Relaxed structures from a DFT study of these cases:
- tetrakis(dimethylamido)hafnium adsorbed on a full inhibitor layer of HCOOH (bound by HCOOH + OH* → CHO2* + H2O; 4.1 per nm²) on amorphous SiO2 with 4.1 OH per nm²
- the reaction [CHO2]* + Hf(NMe2)4 → NMe2* + [CHO2]Hf(NMe2)3 (Hf(NMe2)4 = tetrakis(dimethylamido)hafnium) at a full inhibitor layer of HCOOH (bound by HCOOH + OH* → CHO2* + H2O; 4.1 per nm²) on amorphous SiO2 with 4.1 OH per nm²
- tetrakis(dimethylamido)hafnium adsorbed on a full inhibitor layer of HCOOH (bound by HCOOH + OH* → CHO2* + H2O; 4.1 per nm²), less one molecule per cell, on amorphous SiO2 with 4.1 OH per nm²
- the reaction O-H* + Hf(NMe2)4 → O-Hf(NMe2)3* + HNMe2 (Hf(NMe2)4 = tetrakis(dimethylamido)hafnium) at a full inhibitor layer of HCOOH (bound by HCOOH + OH* → CHO2* + H2O; 4.1 per nm²), less one molecule per cell, on amorphous SiO2 with 4.1 OH per nm²
- the reaction [CHO2]* + Hf(NMe2)4 → NMe2* + [CHO2]Hf(NMe2)3 (Hf(NMe2)4 = tetrakis(dimethylamido)hafnium) at a full inhibitor layer of HCOOH (bound by HCOOH + OH* → CHO2* + H2O; 4.1 per nm²), less one molecule per cell, on amorphous SiO2 with 4.1 OH per nm²

They can include metastable forms and reference structures, such as a clean host or a free molecule. Learned potentials proposed many of the starting structures, and made any amorphous part.

A slab (C13H36HfN4O65Si29), relaxed in r2SCAN+rVV10 with the first 34 atoms held:
148
Lattice="12.0481 0 0 -0.1842 12.0409 0 0 0 30" pbc="T T F"
H 6.495 8.504 6
H 1.397 2.37 6.221
H 5.891 4.253 6.189
H 11.44 11.547 6.236
O 0.269 11.591 6.618
O 0.771 2.226 6.933
O 8.161 3.645 7.092
H 10.633 4.226 7.212
Si 6.606 3.958 7.436
Si 6.571 8.685 7.449
Si 0.771 0.764 7.654
O 7.192 10.182 7.744
H 2.94 4.14 7.884
Si 9.444 3.98 8.027
O 5.941 2.668 8.148
O 7.549 7.546 8.092
O 5.076 8.57 8.086
O 2.237 0.405 8.21
O 6.488 5.182 8.481
O 9.145 0.083 8.704
O 11.695 0.874 8.784
O 9.067 5.368 8.81
O 3.884 10.753 8.875
O 9.703 2.679 8.951
Si 7.654 6.183 8.968
Si 7.948 10.878 9.001
Si 3.326 0.06 9.346
Si 10.2 1.178 9.301
Si 4.285 9.267 9.312
O 8.806 9.659 9.647
O 2.968 8.441 9.835
O 6.863 11.426 10.101
O 5.329 9.28 10.562
O 2.308 11.819 10.685
Si 2.996 4.304 9.334
O 2.991 5.898 9.484
O 4.472 1.164 9.657
Si 5.35 2.521 9.655
O 4.366 3.747 9.986
O 1.782 3.614 10.158
O 7.341 6.456 10.528
Si 2.843 7.032 10.594
O 6.539 2.646 10.76
O 10.332 1.096 10.906
Si 9.212 9.496 11.21
O 1.405 6.813 11.324
O 10.69 10.053 11.437
O 11.74 3.266 11.593
O 4.134 7.038 11.594
Si 1.311 3.324 11.686
O 9.042 7.984 11.743
Si 7.106 11.483 11.709
O 9.046 3.17 11.757
Si 10.456 2.354 11.931
Si 4.986 8.4 11.927
Si 7.597 2.46 11.963
Si 7.715 7.08 11.964
Si 2.015 0.316 12.133
O 7.902 0.879 12.07
O 8.191 10.374 12.09
O 2.01 1.95 12.211
O 0.305 11.894 12.287
O 6.426 7.926 12.518
O 1.704 4.594 12.653
Si 11.442 10.659 12.733
O 5.873 11.255 12.735
Si 1.17 6.13 12.784
O 4.011 9.24 12.901
O 8.088 5.936 13.036
O 0.326 9.424 13.197
O 2.779 11.616 13.213
O 10.712 1.804 13.423
O 7.048 2.858 13.442
O 11.708 6.084 13.423
O 1.885 7.211 13.778
O 10.354 11.232 13.821
Si 3.356 10.298 13.956
H 5.829 5.961 14.117
Si 1.118 8.565 14.315
Si 10.216 0.666 14.441
Si 5.898 11.342 14.375
Si 8.609 5.565 14.522
O 9.193 4.074 14.594
O 6.156 0.831 14.825
O 8.687 1.05 14.801
Si 7.328 1.935 14.758
H 4.051 3.386 14.81
Si 11.338 6.583 14.944
O 2.254 9.548 14.875
O 7.165 10.4 14.875
O 4.536 10.738 14.953
H 10.048 3.885 15.053
O 9.736 6.603 15.074
O 0.97 0.36 15.223
H 2.359 3.156 15.207
H 3.054 4.793 15.204
C 6.027 5.832 15.188
O -0.073 8.031 15.286
C 3.247 3.754 15.481
O 7.309 5.741 15.525
O 11.494 3.504 15.821
O 10.92 0.721 15.938
O 5.136 5.782 15.997
C 0.191 0.572 16.113
O 7.083 2.89 16.07
O 0.067 5.642 16.066
C 7.616 10.385 16.15
H 3.039 7.003 16.171
C 0.189 4.34 16.284
H 8.398 9.625 16.271
H 4.284 1.626 16.688
N 3.559 3.628 16.884
H 1.05 4.117 16.932
H 2.567 1.762 17.008
O 7.221 11.111 17.016
C 2.891 7.501 17.131
H 3.434 8.463 17.096
H 0.462 0.664 17.171
C 3.537 2.228 17.245
H 1.822 7.754 17.225
C 6.708 2.466 17.29
H 6.943 1.419 17.519
H 7.193 7.614 17.5
O 6.17 3.209 18.067
H 8.388 5.525 18.135
H 5.544 7.878 18.108
Hf 4.583 5.041 18.185
N 3.327 6.671 18.223
H 3.735 2.095 18.31
C 6.511 7.438 18.359
N 6.388 6.028 18.659
C 7.69 5.512 18.997
H 6.931 8.006 19.204
H 2.017 4.098 19.348
H 7.639 4.486 19.361
C 3.031 7.324 19.486
H 1.951 7.507 19.6
H 3.531 8.303 19.56
H 8.165 6.117 19.785
N 4.019 4.197 19.953
C 2.641 3.85 20.212
H 3.366 6.713 20.325
H 2.52 2.775 20.419
H 5.903 4.158 20.866
C 4.87 3.877 21.075
H 2.239 4.392 21.081
H 4.849 2.801 21.309
H 4.56 4.411 21.987

A slab (C13H36HfN4O65Si29), relaxed in r2SCAN+rVV10 with the first 34 atoms held:
148
Lattice="12.0481 0 0 -0.1842 12.0409 0 0 0 30" pbc="T T F"
H 6.495 8.504 6
H 1.397 2.37 6.221
H 5.891 4.253 6.189
H 11.44 11.547 6.235
O 0.269 11.591 6.618
O 0.771 2.226 6.933
O 8.161 3.645 7.092
H 10.633 4.226 7.212
Si 6.606 3.958 7.436
Si 6.571 8.685 7.449
Si 0.771 0.764 7.654
O 7.192 10.182 7.744
H 2.94 4.14 7.884
Si 9.444 3.98 8.027
O 5.941 2.668 8.148
O 7.549 7.546 8.092
O 5.076 8.57 8.086
O 2.237 0.405 8.21
O 6.488 5.182 8.481
O 9.145 0.083 8.704
O 11.695 0.874 8.784
O 9.067 5.368 8.81
O 3.884 10.753 8.875
O 9.703 2.679 8.951
Si 7.654 6.183 8.968
Si 7.948 10.878 9.001
Si 3.326 0.06 9.346
Si 10.2 1.178 9.301
Si 4.285 9.267 9.312
O 8.806 9.659 9.647
O 2.968 8.441 9.835
O 6.863 11.426 10.101
O 5.329 9.28 10.562
O 2.308 11.819 10.685
Si 3.013 4.291 9.327
O 2.996 5.885 9.463
O 4.472 1.165 9.663
Si 5.365 2.518 9.673
O 4.386 3.752 9.986
O 1.808 3.559 10.13
O 7.311 6.428 10.53
Si 2.843 7.02 10.572
O 6.517 2.628 10.834
O 10.327 1.084 10.906
Si 9.212 9.467 11.207
O 1.396 6.798 11.271
O 11.72 3.27 11.52
O 10.712 9.959 11.478
Si 1.29 3.302 11.644
O 4.132 7.026 11.569
O 9.002 7.956 11.709
Si 7.114 11.472 11.709
O 9.037 3.171 11.776
Si 10.45 2.361 11.905
Si 4.953 8.398 11.91
Si 7.601 2.445 12.031
Si 7.65 7.095 11.954
Si 2.003 0.269 12.141
O 7.911 0.862 12.103
O 8.213 10.375 12.08
O 1.92 1.902 12.209
O 0.334 11.757 12.377
O 6.402 7.999 12.492
O 1.682 4.572 12.596
Si 1.169 6.118 12.735
O 5.869 11.242 12.723
Si 11.42 10.546 12.804
O 3.96 9.242 12.862
O 7.941 6.035 13.133
O 11.697 6.139 13.323
O 2.755 11.609 13.271
O 10.742 1.828 13.399
O 0.195 9.301 13.413
O 7.19 2.806 13.569
O 1.95 7.177 13.7
O 10.334 11.216 13.826
Si 3.347 10.259 13.965
H 3.145 2.811 14.322
Si 10.329 0.671 14.437
Si 1.15 8.424 14.394
Si 5.931 11.276 14.363
Si 8.254 6.334 14.698
Si 11.207 6.521 14.842
O 9.697 7.074 14.813
O 7.209 10.332 14.788
O 6.245 0.742 14.876
O 8.82 0.994 14.902
Si 7.425 1.827 14.854
O 5.423 6.169 14.933
O 2.269 9.476 14.895
O 4.561 10.676 14.94
H 4.561 3.512 15.112
H 1.715 4.83 15.117
C 3.658 2.903 15.294
O 7.207 7.462 15.339
H 0.563 2.257 15.37
C 5.896 7.181 15.372
O 0.136 7.69 15.437
H 3.978 1.902 15.597
O 8.376 5.034 15.597
O 11.327 0.677 15.738
O 11.311 5.133 15.688
H 3.24 5.476 15.736
H 7.682 4.404 15.849
H 5.325 7.99 15.848
C 2.393 4.822 15.985
H 8.675 9.62 15.969
C 7.828 10.315 15.991
C 0.289 1.475 16.089
O 7.301 2.752 16.198
N 2.812 3.483 16.311
O 10.555 3.286 16.657
C 10.661 4.476 16.675
H 1.847 5.272 16.821
O 7.496 10.976 16.931
O 0.873 1.296 17.126
H 4.775 4.888 17.395
C 7.738 2.428 17.475
H 10.295 5.119 17.483
H 7.942 1.356 17.597
H 5.354 0.171 17.726
H 3.07 10.908 17.655
Hf 2.562 2.678 18.181
O 7.843 3.267 18.303
N 3.46 0.831 18.42
H 1.617 11.572 18.422
C 4.813 4.921 18.485
C 2.705 11.543 18.481
C 4.904 0.748 18.551
H 5.341 1.749 18.56
H 5.858 4.773 18.793
H 4.529 5.94 18.808
N 3.942 3.918 19.048
N 0.903 3.304 19.241
H 10.888 2.811 19.339
H 11.867 5.127 19.337
H 11.996 1.438 19.431
H 1.589 5.286 19.38
H 2.979 11.03 19.416
H 5.204 0.246 19.485
C 11.864 2.48 19.727
C 0.753 4.665 19.707
C 4.075 3.858 20.491
H 11.8 2.51 20.825
H 5.096 3.58 20.796
H 0.705 4.72 20.806
H 3.39 3.116 20.914
H 3.845 4.826 20.964

A slab (C13H36HfN4O65Si29), relaxed in r2SCAN+rVV10 with the first 34 atoms held:
148
Lattice="12.0481 0 0 -0.1842 12.0409 0 0 0 30" pbc="T T F"
H 6.495 8.504 6
H 1.397 2.37 6.221
H 5.891 4.253 6.189
H 11.44 11.547 6.235
O 0.269 11.591 6.618
O 0.771 2.226 6.933
O 8.161 3.645 7.092
H 10.633 4.226 7.212
Si 6.606 3.958 7.436
Si 6.571 8.685 7.449
Si 0.771 0.764 7.654
O 7.192 10.182 7.744
H 2.94 4.14 7.884
Si 9.444 3.98 8.027
O 5.941 2.668 8.148
O 7.549 7.546 8.092
O 5.076 8.57 8.086
O 2.237 0.405 8.21
O 6.488 5.182 8.481
O 9.145 0.083 8.704
O 11.695 0.874 8.784
O 9.067 5.368 8.81
O 3.884 10.753 8.875
O 9.703 2.679 8.951
Si 7.654 6.183 8.968
Si 7.948 10.878 9.001
Si 3.326 0.06 9.346
Si 10.2 1.178 9.301
Si 4.285 9.267 9.312
O 8.806 9.659 9.647
O 2.968 8.441 9.835
O 6.863 11.426 10.101
O 5.329 9.28 10.562
O 2.308 11.819 10.685
Si 3.014 4.298 9.327
O 3.027 5.894 9.45
O 4.472 1.162 9.658
Si 5.356 2.514 9.657
O 4.378 3.744 9.992
O 1.8 3.602 10.147
O 7.339 6.439 10.532
Si 2.852 7.02 10.562
O 6.541 2.628 10.766
O 10.332 1.099 10.907
O 1.389 6.784 11.234
Si 9.186 9.478 11.221
O 11.734 3.275 11.549
O 10.662 10.032 11.488
O 4.121 7.03 11.583
Si 1.303 3.315 11.665
O 9.019 7.965 11.748
Si 7.096 11.488 11.709
O 9.04 3.176 11.761
Si 10.455 2.37 11.916
Si 4.978 8.387 11.921
Si 7.599 2.453 11.97
Si 7.687 7.064 11.979
Si 1.999 0.293 12.134
O 7.923 0.874 12.077
O 8.158 10.358 12.091
O 1.973 1.931 12.216
O 0.298 11.847 12.301
O 6.409 7.925 12.51
O 1.684 4.591 12.628
Si 1.146 6.133 12.699
O 5.843 11.313 12.724
Si 11.41 10.643 12.781
O 4.009 9.239 12.891
O 8.032 5.927 13.069
O 2.75 11.587 13.225
O 11.673 6.135 13.297
O 0.24 9.404 13.323
O 10.743 1.834 13.41
O 7.047 2.845 13.45
O 1.885 7.213 13.673
O 10.342 11.265 13.863
Si 3.354 10.272 13.958
Si 1.122 8.506 14.332
Si 10.237 0.715 14.441
Si 5.883 11.376 14.365
Si 8.569 5.586 14.548
O 9.203 4.102 14.584
O 6.138 0.865 14.846
O 8.713 1.085 14.816
Si 7.342 1.934 14.769
O 7.208 10.512 14.815
H 4.55 4.931 14.902
H 2.858 5.435 14.886
Si 11.328 6.481 14.86
O 2.278 9.478 14.884
O 4.53 10.751 14.946
O 9.742 6.619 15.043
H 3.591 2.606 15.235
O 1.016 0.234 15.289
H 1.955 3.235 15.362
H 9.691 3.923 15.424
O 0.037 7.839 15.35
C 3.71 5.249 15.547
O 7.349 5.624 15.656
O 6.869 7.816 15.652
O 0.005 5.297 15.756
O 10.994 0.865 15.911
C 2.875 3.056 15.947
H 3.978 6.208 16.002
C 0.238 0.599 16.129
O 7.225 2.836 16.145
C 6.721 6.72 16.121
C 7.609 10.419 16.1
H 8.493 9.775 16.176
N 3.38 4.265 16.553
C 11.777 4.349 16.649
H 5.37 2.189 16.746
H 2.654 2.297 16.703
O 10.707 3.804 16.767
C 6.165 2.921 16.938
H 6.067 6.456 16.967
O 7.079 10.985 17.013
H 0.495 0.76 17.185
H 0.612 4.113 17.259
H 1.511 6.381 17.663
O 6.103 3.756 17.809
H 3.546 7.451 18.401
H 5.177 8.131 18.353
Hf 3.859 4.476 18.542
H 0.166 5.961 18.746
C 1.243 6.208 18.71
C 4.516 7.442 18.903
H 2.886 0.888 19.019
N 5.072 6.102 18.954
H 7.09 6.751 19.002
H 1.9 2.368 19.127
H 1.351 7.166 19.245
N 2.056 5.166 19.288
N 3.951 2.663 19.484
H 5.342 1.067 19.607
C 2.759 1.842 19.558
H 6.807 5.122 19.63
C 6.38 6.123 19.57
H 4.372 7.87 19.907
C 5.079 2.011 20.112
H 5.961 2.654 20.093
H 2.498 1.593 20.598
H 6.34 6.543 20.586
C 1.685 4.941 20.673
H 0.637 4.615 20.764
H 2.315 4.168 21.119
H 4.866 1.766 21.163
H 1.791 5.854 21.281

A slab (C5H12O65Si29), relaxed in r2SCAN+rVV10 with the first 34 atoms held:
111
Lattice="12.0481 0 0 -0.1842 12.0409 0 0 0 25" pbc="T T F"
H 6.495 8.504 6
H 1.397 2.37 6.221
H 5.891 4.253 6.189
H 11.44 11.547 6.235
O 0.269 11.591 6.618
O 0.771 2.226 6.933
O 8.161 3.645 7.092
H 10.633 4.226 7.212
Si 6.606 3.958 7.436
Si 6.571 8.685 7.449
Si 0.771 0.764 7.654
O 7.192 10.182 7.744
H 2.94 4.14 7.884
Si 9.444 3.98 8.027
O 5.941 2.668 8.148
O 7.549 7.546 8.092
O 5.076 8.57 8.086
O 2.237 0.405 8.21
O 6.488 5.182 8.481
O 9.145 0.083 8.704
O 11.695 0.874 8.784
O 9.067 5.368 8.81
O 3.884 10.753 8.875
O 9.703 2.679 8.951
Si 7.654 6.183 8.968
Si 7.948 10.878 9.001
Si 3.326 0.06 9.347
Si 10.2 1.178 9.301
Si 4.285 9.267 9.312
O 8.806 9.659 9.647
O 2.968 8.441 9.835
O 6.863 11.426 10.101
O 5.329 9.28 10.562
O 2.308 11.819 10.685
Si 3.007 4.299 9.331
O 2.999 5.894 9.468
O 4.469 1.165 9.658
Si 5.355 2.518 9.658
O 4.377 3.749 9.986
O 1.8 3.6 10.159
O 7.334 6.445 10.528
Si 2.85 7.026 10.58
O 6.538 2.632 10.77
O 10.341 1.101 10.905
Si 9.191 9.481 11.218
O 1.408 6.798 11.299
O 10.672 10.022 11.483
O 11.736 3.279 11.566
O 4.131 7.032 11.585
Si 1.306 3.311 11.677
O 9.022 7.968 11.743
Si 7.101 11.49 11.709
O 9.043 3.176 11.761
Si 10.456 2.368 11.919
Si 4.982 8.392 11.922
Si 7.601 2.451 11.973
Si 7.688 7.074 11.97
Si 2.004 0.29 12.136
O 7.934 0.874 12.061
O 8.167 10.363 12.09
O 1.975 1.927 12.221
O 0.306 11.837 12.3
O 6.416 7.937 12.507
O 1.697 4.576 12.655
O 5.851 11.32 12.727
Si 1.171 6.118 12.754
Si 11.43 10.624 12.774
O 4.007 9.237 12.892
O 8.034 5.933 13.053
O 2.757 11.589 13.226
O 0.278 9.381 13.29
O 10.745 1.817 13.407
O 11.695 6.113 13.356
O 7.055 2.829 13.455
O 1.907 7.175 13.759
O 10.37 11.241 13.867
Si 3.362 10.276 13.96
Si 1.136 8.504 14.343
Si 10.238 0.694 14.433
Si 5.893 11.377 14.37
Si 8.568 5.597 14.53
O 9.23 4.129 14.552
O 8.713 1.057 14.795
Si 7.349 1.931 14.788
O 7.212 10.496 14.804
O 6.145 0.859 14.87
Si 11.309 6.519 14.892
O 2.281 9.49 14.89
O 4.54 10.747 14.947
O 9.718 6.649 15.044
O 1.039 0.344 15.274
H 9.675 3.926 15.407
O 0.012 7.887 15.352
O 7.322 5.617 15.613
O 6.758 7.791 15.591
O 10.985 0.841 15.911
O -0.038 5.389 15.888
C 6.613 6.678 16.015
C 0.236 0.615 16.126
O 7.272 2.851 16.134
H 8.496 9.707 16.134
C 7.63 10.377 16.081
C 11.704 4.408 16.722
O 10.656 3.816 16.774
H 5.887 6.384 16.784
H 5.566 2.072 16.975
O 7.132 10.944 17.01
C 6.279 2.906 17.056
H 0.475 0.713 17.193
H 0.502 4.178 17.382
O 6.216 3.778 17.866

A slab (C5H12O65Si29), relaxed in r2SCAN+rVV10 with the first 34 atoms held:
111
Lattice="12.0481 0 0 -0.1842 12.0409 0 0 0 25" pbc="T T F"
H 6.495 8.504 6
H 1.397 2.37 6.221
H 5.891 4.253 6.189
H 11.44 11.547 6.235
O 0.269 11.591 6.618
O 0.771 2.226 6.933
O 8.161 3.645 7.092
H 10.633 4.226 7.212
Si 6.606 3.958 7.436
Si 6.571 8.685 7.449
Si 0.771 0.764 7.654
O 7.192 10.182 7.744
H 2.94 4.14 7.884
Si 9.444 3.98 8.027
O 5.941 2.668 8.148
O 7.549 7.546 8.092
O 5.076 8.57 8.086
O 2.237 0.405 8.21
O 6.488 5.182 8.481
O 9.145 0.083 8.704
O 11.695 0.874 8.784
O 9.067 5.368 8.81
O 3.884 10.753 8.875
O 9.703 2.679 8.951
Si 7.654 6.183 8.968
Si 7.948 10.878 9.001
Si 3.326 0.06 9.347
Si 10.2 1.178 9.301
Si 4.285 9.267 9.312
O 8.806 9.659 9.647
O 2.968 8.441 9.835
O 6.863 11.426 10.101
O 5.329 9.28 10.562
O 2.308 11.819 10.685
Si 3.01 4.298 9.33
O 3.019 5.894 9.457
O 4.472 1.163 9.656
Si 5.355 2.516 9.657
O 4.377 3.745 9.988
O 1.801 3.609 10.161
O 7.303 6.455 10.515
Si 2.856 7.022 10.569
O 6.535 2.632 10.771
O 10.333 1.099 10.906
Si 9.189 9.479 11.221
O 1.406 6.79 11.266
O 11.726 3.282 11.545
O 10.666 10.011 11.52
O 4.132 7.03 11.582
Si 1.295 3.31 11.674
O 9.007 7.963 11.732
Si 7.099 11.489 11.71
O 9.034 3.18 11.762
Si 10.448 2.372 11.912
Si 4.977 8.393 11.924
Si 7.595 2.454 11.976
Si 7.674 7.069 11.953
Si 1.995 0.281 12.139
O 7.922 0.876 12.071
O 8.163 10.36 12.093
O 1.952 1.92 12.214
O 0.306 11.804 12.313
O 6.409 7.929 12.524
O 1.676 4.579 12.653
Si 1.162 6.129 12.726
O 5.856 11.302 12.735
Si 11.408 10.621 12.821
O 4.006 9.239 12.894
O 8.019 5.899 13.003
O 2.758 11.585 13.223
O 11.686 6.149 13.319
O 10.73 1.847 13.408
O 0.205 9.362 13.385
O 7.048 2.842 13.458
O 1.913 7.181 13.722
O 10.346 11.276 13.889
Si 3.353 10.273 13.965
Si 1.139 8.48 14.369
Si 5.889 11.36 14.376
Si 10.24 0.735 14.458
H 5.802 5.011 14.525
Si 8.513 5.72 14.529
O 9.135 4.231 14.671
O 8.707 1.087 14.815
Si 7.33 1.946 14.795
O 7.153 10.4 14.839
O 6.163 0.836 14.874
Si 11.268 6.522 14.859
O 9.685 6.785 14.931
O 2.278 9.481 14.89
O 4.529 10.746 14.952
O 1.003 0.32 15.239
C 5.949 5.772 15.307
H 9.775 4.104 15.382
O 0.088 7.782 15.41
O 7.256 6.089 15.513
O 11.559 5.197 15.808
O 10.998 0.939 15.914
O 5.066 6.282 15.921
C 0.262 0.709 16.1
O 7.16 2.924 16.09
H 1.548 5.371 16.119
C 7.635 10.34 16.099
C 0.703 4.669 16.198
H 8.373 9.532 16.186
O 0.787 3.55 16.594
O 7.308 11.073 16.987
H 0.554 0.918 17.133
C 6.874 2.538 17.376
H 6.763 1.449 17.49
O 6.771 3.338 18.246

A slab (C13H36HfN4O65Si29), relaxed in r2SCAN+rVV10 with the first 34 atoms held:
148
Lattice="12.0481 0 0 -0.1842 12.0409 0 0 0 30" pbc="T T F"
H 6.495 8.504 6
H 1.397 2.37 6.221
H 5.891 4.253 6.189
H 11.44 11.547 6.236
O 0.269 11.591 6.618
O 0.771 2.226 6.933
O 8.161 3.645 7.092
H 10.633 4.226 7.212
Si 6.606 3.958 7.436
Si 6.571 8.685 7.449
Si 0.771 0.764 7.654
O 7.192 10.182 7.744
H 2.94 4.14 7.884
Si 9.444 3.98 8.027
O 5.941 2.668 8.148
O 7.549 7.546 8.092
O 5.076 8.57 8.086
O 2.237 0.405 8.21
O 6.488 5.182 8.481
O 9.145 0.083 8.704
O 11.695 0.874 8.784
O 9.067 5.368 8.81
O 3.884 10.753 8.875
O 9.703 2.679 8.951
Si 7.654 6.183 8.968
Si 7.948 10.878 9.001
Si 3.326 0.06 9.346
Si 10.2 1.178 9.301
Si 4.285 9.267 9.312
O 8.806 9.659 9.647
O 2.968 8.441 9.835
O 6.863 11.426 10.101
O 5.329 9.28 10.562
O 2.308 11.819 10.685
Si 3.013 4.3 9.329
O 2.991 5.893 9.47
O 4.471 1.17 9.665
Si 5.36 2.523 9.664
O 4.386 3.758 9.985
O 1.816 3.581 10.155
O 7.343 6.402 10.547
Si 2.848 7.026 10.583
O 6.54 2.661 10.79
O 10.344 1.086 10.905
Si 9.193 9.458 11.217
O 1.408 6.788 11.305
O 10.695 9.948 11.481
O 11.751 3.27 11.551
O 4.132 7.032 11.583
Si 1.321 3.297 11.671
O 9 7.949 11.738
Si 7.115 11.493 11.702
O 9.078 3.188 11.752
Si 10.478 2.358 11.904
Si 4.959 8.404 11.919
O 7.922 0.893 12.049
Si 7.629 2.477 11.969
Si 7.648 7.076 11.987
Si 2.003 0.272 12.14
O 8.208 10.392 12.087
O 1.958 1.905 12.227
O 0.319 11.772 12.289
O 6.425 8.038 12.452
O 1.707 4.556 12.653
O 5.853 11.321 12.708
Si 1.181 6.1 12.76
Si 11.461 10.546 12.765
O 3.966 9.265 12.855
O 7.859 6.054 13.222
O 2.749 11.591 13.247
O 0.282 9.306 13.327
O 10.754 1.821 13.406
O 11.71 6.071 13.372
O 7.197 2.865 13.493
O 1.943 7.135 13.76
O 10.417 11.192 13.855
Si 3.345 10.265 13.962
Si 5.875 11.404 14.342
Si 10.295 0.645 14.401
Si 1.168 8.438 14.377
O 8.745 0.947 14.723
Si 7.412 1.865 14.75
O 6.144 0.887 14.833
Si 8.093 6.457 14.803
Si 11.179 6.557 14.845
O 9.653 6.98 14.829
O 7.209 10.556 14.792
H 5.648 4.518 14.944
O 5.169 7.261 14.883
O 2.284 9.471 14.908
O 4.543 10.746 14.932
O 1.061 0.515 15.222
H 3.93 4.791 15.217
O 7.316 7.88 15.197
H 4.577 3.145 15.327
H 0.912 4.302 15.275
O 0.077 7.774 15.395
C 5.993 7.962 15.412
C 4.801 4.202 15.548
O 10.988 0.807 15.9
O 11.273 5.299 15.922
O 7.732 5.407 15.907
H 8.764 9.995 15.924
C 0.087 4.272 16.004
C 7.833 10.573 15.981
C 0.267 0.707 16.102
O 7.468 2.712 16.146
H 5.753 8.799 16.074
O 11.993 3.398 16.808
H 9.256 2.098 16.965
C 8.423 2.805 17.047
N 5.057 4.394 16.962
O 7.431 11.142 16.957
H 8.961 7.944 17.145
H 0.514 0.815 17.162
H 3.931 6.672 17.184
H 2.994 4.456 17.418
H 3.723 2.852 17.534
H 4.126 8.401 17.51
C 3.912 3.922 17.716
Hf 6.669 5.35 17.793
H 9.4 5.604 17.771
O 8.356 3.633 17.927
C 4.333 7.39 17.896
H 10.542 7.59 17.885
C 9.459 7.594 18.047
N 5.761 7.183 18.094
H 6.313 9.225 18.317
N 8.961 6.258 18.416
H 4.059 4.077 18.784
H 3.785 7.296 18.846
H 9.245 8.298 18.85
C 6.28 8.282 18.883
H 6.352 2.583 19.11
H 7.284 8.074 19.248
N 6.361 4.605 19.697
C 9.416 5.9 19.769
H 5.647 8.47 19.764
H 10.5 6.022 19.877
C 6.381 3.194 20.014
H 9.142 4.87 19.982
H 8.919 6.548 20.493
H 5.502 2.917 20.617
H 7.27 2.899 20.595
H 6.13 6.445 20.684
C 6.141 5.376 20.898
H 5.18 5.12 21.374
H 6.922 5.192 21.656

A slab (C11H29HfN3O65Si29), relaxed in r2SCAN+rVV10 with the first 34 atoms held:
138
Lattice="12.0481 0 0 -0.1842 12.0409 0 0 0 30" pbc="T T F"
H 6.495 8.504 6
H 1.397 2.37 6.221
H 5.891 4.253 6.189
H 11.44 11.547 6.235
O 0.269 11.591 6.618
O 0.771 2.226 6.933
O 8.161 3.645 7.092
H 10.633 4.226 7.212
Si 6.606 3.958 7.436
Si 6.571 8.685 7.449
Si 0.771 0.764 7.654
O 7.192 10.182 7.744
H 2.94 4.14 7.884
Si 9.444 3.98 8.027
O 5.941 2.668 8.148
O 7.549 7.546 8.092
O 5.076 8.57 8.086
O 2.237 0.405 8.21
O 6.488 5.182 8.481
O 9.145 0.083 8.704
O 11.695 0.874 8.784
O 9.067 5.368 8.81
O 3.884 10.753 8.875
O 9.703 2.679 8.951
Si 7.654 6.183 8.968
Si 7.948 10.878 9.001
Si 3.326 0.06 9.346
Si 10.2 1.178 9.301
Si 4.285 9.267 9.312
O 8.806 9.659 9.647
O 2.968 8.441 9.835
O 6.863 11.426 10.101
O 5.329 9.28 10.562
O 2.308 11.819 10.685
Si 3.01 4.293 9.329
O 2.993 5.887 9.463
O 4.473 1.167 9.663
Si 5.36 2.521 9.669
O 4.385 3.756 9.986
O 1.811 3.566 10.145
O 7.333 6.425 10.535
Si 2.854 7.021 10.574
O 6.517 2.646 10.826
O 10.314 1.068 10.905
Si 9.205 9.473 11.213
O 1.405 6.798 11.277
O 11.73 3.232 11.521
O 10.695 9.98 11.496
O 4.144 7.02 11.567
Si 1.298 3.28 11.658
O 9.019 7.961 11.722
Si 7.103 11.473 11.706
O 9.048 3.172 11.75
Si 10.449 2.344 11.899
Si 4.96 8.397 11.918
Si 7.61 2.456 12.005
Si 7.66 7.104 11.961
Si 2.006 0.265 12.147
O 7.892 0.87 12.094
O 8.21 10.388 12.09
O 1.955 1.899 12.221
O 0.325 11.764 12.314
O 6.432 8.045 12.455
O 1.647 4.556 12.621
Si 1.133 6.099 12.716
O 5.846 11.257 12.71
O 3.939 9.24 12.84
Si 11.452 10.552 12.798
O 7.905 6.058 13.157
O 11.64 6.133 13.266
O 2.747 11.568 13.254
O 10.702 1.818 13.403
O 0.228 9.287 13.367
H 4.393 3.625 13.487
O 7.227 2.824 13.554
O 1.903 7.108 13.741
H 5.656 4.832 13.804
H 3.964 5.32 13.8
O 10.431 11.207 13.908
Si 3.324 10.226 13.962
C 4.652 4.517 14.081
Si 5.869 11.324 14.344
Si 10.31 0.664 14.443
Si 1.128 8.397 14.384
O 6.153 0.812 14.827
O 8.762 0.917 14.829
Si 7.412 1.8 14.793
Si 8.09 6.321 14.761
Si 11.201 6.446 14.811
O 7.196 10.462 14.804
O 5.133 7.381 14.855
O 2.253 9.433 14.902
O 4.529 10.684 14.936
O 9.652 6.761 14.957
O 1.11 0.719 15.159
H 2.947 2.881 15.242
O 7.327 7.697 15.308
O 0.052 7.69 15.399
N 4.56 4.23 15.504
C 6.011 7.871 15.514
H 2.48 4.555 15.565
O 7.605 5.108 15.623
O 11.525 5.05 15.633
C 3.217 3.776 15.822
O 11.05 0.917 15.906
H 8.687 9.889 16.022
C 7.756 10.467 16.029
C 0.341 0.944 16.052
O 7.381 2.606 16.24
H 5.836 8.594 16.321
H 3.123 3.549 16.884
Hf 6.022 4.557 16.868
C -0.039 4.802 16.862
H 4.901 1.669 17.011
O 7.293 11.025 16.984
H 0.62 1.191 17.081
H 9.192 2.123 17.141
C 8.343 2.814 17.168
O -0.04 3.704 17.333
H 0.359 5.694 17.372
H 3.637 6.471 17.394
N 5.681 6.329 17.819
O 8.188 3.716 17.947
H 4.378 7.999 17.894
C 5.036 1.872 18.076
C 4.38 6.911 18.064
N 5.294 3.277 18.313
H 5.85 1.222 18.44
H 7.689 6.463 18.431
H 6.843 8.017 18.367
H 4.12 1.548 18.592
C 6.724 6.95 18.61
H 4.052 6.748 19.102
C 5.35 3.551 19.734
H 6.518 6.887 19.689
H 5.541 4.61 19.918
H 6.141 2.973 20.238
H 4.401 3.29 20.226
